Relaxed crystal structures

MgTa3B8 (P6/mmm), relaxed in r2SCAN:
{"group": "P6/mmm", "cell": {"a": 6.149, "c": 3.33}, "sites": [["Mg", "1a", 0, 0, 0], ["Ta", "3f", 0.5, 0, 0], ["B", "2d", "1/3", "2/3", 0.5], ["B", "6m", 0.1654, 0.3308, 0.5]]}

TaNi3 (I4/mmm), relaxed in PBEsol:
{"group": "I4/mmm", "cell": {"a": 3.588, "c": 7.393}, "sites": [["Ta", "2a", 0, 0, 0], ["Ni", "2b", 0, 0, 0.5], ["Ni", "4d", 0, 0.5, 0.25]]}

TaMo2 (Cmcm), relaxed in r2SCAN:
{"group": "Cmcm", "cell": {"a": 3.193, "b": 13.622, "c": 4.504}, "sites": [["Ta", "4c", 0, 0.0826, 0.25], ["Mo", "4c", 0, 0.413, 0.25], ["Mo", "4c", 0, 0.7535, 0.25]]}

TaMo2 (P4/mmm), relaxed in r2SCAN:
{"group": "P4/mmm", "cell": {"a": 3.193, "c": 9.596}, "sites": [["Mo", "1a", 0, 0, 0], ["Ta", "2h", 0.5, 0.5, 0.1674], ["Mo", "2g", 0, 0, 0.3387], ["Mo", "1d", 0.5, 0.5, 0.5]]}
